Relaxed structures: SbI3 on TiNBr

In the stack, the two sheets are strained by up to about 3% to share a cell.

The stack (Br36I30N36Sb10Ti36), relaxed in r2SCAN+rVV10:
148
Lattice="12.5631 0 0 5.992 18.9845 0 0 0 26.6723" pbc="T T F"
Br 10.636 0.527 7.008
Br 6.781 1.582 7.009
Br 2.926 2.637 7.008
Br 11.635 3.69 7.007
Br 7.779 4.746 7.009
Br 3.925 5.801 7.008
Br 12.634 6.855 7.006
Br 8.777 7.909 7.008
Br 4.923 8.965 7.008
Br 13.633 10.019 7.006
Br 9.777 11.074 7.006
Br 5.921 12.129 7.007
Br 14.631 13.184 7.007
Br 10.776 14.24 7.006
Br 6.92 15.294 7.006
Br 15.629 16.348 7.008
Br 11.775 17.403 7.009
Br 7.919 18.458 7.007
Ti 6.282 0 9
Ti 2.427 1.055 8.999
Ti 11.134 2.11 8.999
Ti 7.279 3.164 9
Ti 3.428 4.217 8.998
Ti 12.134 5.271 8.996
Ti 8.279 6.327 8.999
Ti 4.425 7.383 8.999
Ti 13.133 8.436 8.995
Ti 9.277 9.49 8.996
Ti 5.423 10.546 8.999
Ti 14.132 11.602 8.997
Ti 10.275 12.658 8.994
Ti 6.421 13.711 8.994
Ti 15.128 14.767 8.999
Ti 11.276 15.822 8.998
Ti 7.42 16.878 8.996
Ti 16.128 17.931 8.998
N 4.355 0.527 9.378
N 0.5 1.583 9.375
N 9.207 2.638 9.378
N 5.353 3.69 9.38
N 1.498 4.744 9.372
N 10.206 5.799 9.373
N 6.352 6.855 9.38
N 2.498 7.911 9.373
N 11.204 8.963 9.367
N 7.349 10.016 9.375
N 3.496 11.074 9.378
N 12.205 12.132 9.368
N 8.348 13.183 9.365
N 4.493 14.238 9.375
N 13.203 15.295 9.379
N 9.348 16.351 9.371
N 5.493 17.405 9.373
N 14.2 18.457 9.379
N 10.635 0.529 10.107
N 6.781 1.582 10.109
N 2.927 2.636 10.108
N 11.635 3.692 10.108
N 7.779 4.746 10.109
N 3.926 5.8 10.106
N 12.635 6.854 10.104
N 8.778 7.909 10.108
N 4.923 8.964 10.109
N 13.633 10.02 10.104
N 9.777 11.074 10.102
N 5.921 12.129 10.106
N 14.631 13.184 10.108
N 10.775 14.239 10.105
N 6.919 15.294 10.103
N 15.629 16.349 10.108
N 11.775 17.403 10.11
N 7.918 18.458 10.108
Ti -0.001 0.001 10.484
Ti 8.709 1.056 10.489
Ti 4.853 2.107 10.489
Ti 0.999 3.165 10.484
Ti 9.707 4.219 10.487
Ti 5.852 5.274 10.489
Ti 1.998 6.327 10.48
Ti 10.707 7.382 10.479
Ti 6.85 8.436 10.488
Ti 2.996 9.493 10.486
Ti 11.705 10.548 10.472
Ti 7.849 11.602 10.477
Ti 3.995 12.656 10.487
Ti 12.703 13.711 10.483
Ti 8.847 14.767 10.475
Ti 4.993 15.82 10.481
Ti 13.703 16.877 10.49
Ti 9.846 17.929 10.486
Br 4.356 0.522 12.483
Br 13.058 1.584 12.481
Br 9.201 2.643 12.481
Br 5.357 3.687 12.484
Br 1.515 4.741 12.469
Br 10.219 5.804 12.476
Br 6.353 6.854 12.485
Br 2.502 7.9 12.471
Br 11.221 8.962 12.458
Br 7.36 10.026 12.476
Br 3.494 11.074 12.484
Br 12.193 12.123 12.461
Br 8.341 13.189 12.455
Br 4.496 14.248 12.473
Br 13.198 15.289 12.486
Br 9.33 16.345 12.469
Br 18.042 17.412 12.47
Br 14.199 18.461 12.482
I 6.593 1.38 16.075
I 2.414 1.501 16.103
I 10.746 1.505 16.1
I 12.8 5.182 16.099
I 4.393 5.319 16.091
I 8.621 5.288 16.116
I 6.467 8.974 16.1
I 10.619 9.107 16.133
I 14.85 9.103 16.124
I 12.707 12.787 16.127
I 4.289 12.894 16.119
I 6.372 16.555 16.095
I 10.528 16.705 16.122
I 14.752 16.679 16.104
I 8.517 12.878 16.151
Sb 4.483 0.176 17.884
Sb 8.705 0.167 17.882
Sb 2.365 3.961 17.889
Sb 10.7 3.973 17.885
Sb 4.364 7.768 17.893
Sb 8.584 7.757 17.895
Sb 10.589 11.57 17.91
Sb 14.812 11.553 17.899
Sb 8.47 15.355 17.901
Sb 16.807 15.361 17.891
I 4.432 2.646 19.662
I 8.662 2.618 19.669
I 12.815 2.757 19.682
I 2.322 6.418 19.672
I 10.656 6.435 19.661
I 6.469 6.55 19.686
I 4.323 10.231 19.667
I 8.546 10.215 19.675
I 12.703 10.346 19.694
I 10.546 14.032 19.673
I 14.775 14.022 19.676
I 6.362 14.148 19.687
I 8.433 17.815 19.671
I 16.765 17.829 19.66
I 12.584 17.946 19.682
